Relaxed structures from a DFT study of the gas-phase reaction Ru(C2H5)Cp(CO)2 + Si(OH)4 → Ru(OSi(OH)3)(C2H5)(CO)2 + CpH; second reactant: a molecular model of a silanol, in a model with no Si-H, surface modeled: silica

They can include metastable forms and fragments. Learned potentials proposed many of the starting structures.

A free molecule (4 C, 8 H, 6 O, 1 Ru and 1 Si atoms, singlet), relaxed in ωB97X-D3(BJ):
20
pbc="F F F"
Ru 0.054 -0.377 1.05
C 0.185 1.254 -0.199
H -0.767 1.239 -0.76
H 0.984 0.963 -0.901
C 0.44 2.642 0.368
H 0.487 3.387 -0.445
H -0.358 2.961 1.058
H 1.395 2.695 0.913
C -1.06 0.575 2.194
O -1.772 1.148 2.888
C 1.524 0.189 1.995
O 2.452 0.545 2.563
O 1.018 -1.707 -0.199
Si -0.173 -2.076 -1.184
O -0.389 -3.671 -1.474
H -0.018 -4.267 -0.816
O -0.319 -1.327 -2.631
H -0.084 -1.84 -3.41
O -1.45 -1.396 -0.268
H -2.151 -0.937 -0.742

The reactants' complex (9 C, 14 H, 6 O, 1 Ru and 1 Si atoms, singlet), relaxed in ωB97X-D3(BJ):
31
pbc="F F F"
Ru 0.856 0.03 0.383
C 2.959 0.137 0.012
H 3.274 1.173 -0.188
H 3.46 -0.157 0.949
C 3.431 -0.754 -1.136
H 3.207 -1.818 -0.958
H 2.954 -0.48 -2.091
H 4.523 -0.673 -1.281
C 1.194 -2.083 1.09
H 2.198 -2.486 1.218
C 0.448 -1.392 2.08
H 0.761 -1.214 3.108
C -0.815 -1.011 1.501
H -1.636 -0.5 2.001
C -0.821 -1.453 0.153
H -1.631 -1.308 -0.562
C 0.431 -2.106 -0.116
H 0.721 -2.579 -1.052
C 0.645 0.924 -1.239
O 0.503 1.442 -2.252
C 1.123 1.613 1.344
O 1.315 2.563 1.954
O -4.375 2.454 -0.929
H -4.486 3.197 -0.329
Si -3.254 1.339 -0.515
O -2.807 0.548 -1.88
H -2.538 1.091 -2.628
O -2.046 2.117 0.247
H -1.257 1.591 0.454
O -3.816 0.179 0.499
H -4.521 -0.382 0.161

A free molecule (4 C, 8 H, 6 O, 1 Ru and 1 Si atoms, singlet), relaxed in ωB97X-V:
20
pbc="F F F"
Ru 0.055 -0.383 1.028
C 0.187 1.267 -0.2
H -0.763 1.26 -0.768
H 0.991 0.986 -0.904
C 0.438 2.652 0.379
H 0.487 3.402 -0.431
H -0.363 2.969 1.068
H 1.394 2.706 0.926
C -1.07 0.553 2.178
O -1.789 1.112 2.877
C 1.527 0.175 1.988
O 2.454 0.523 2.563
O 1.031 -1.697 -0.212
Si -0.163 -2.077 -1.191
O -0.398 -3.671 -1.457
H -0.036 -4.267 -0.792
O -0.319 -1.347 -2.643
H -0.102 -1.868 -3.422
O -1.418 -1.368 -0.263
H -2.141 -0.926 -0.723
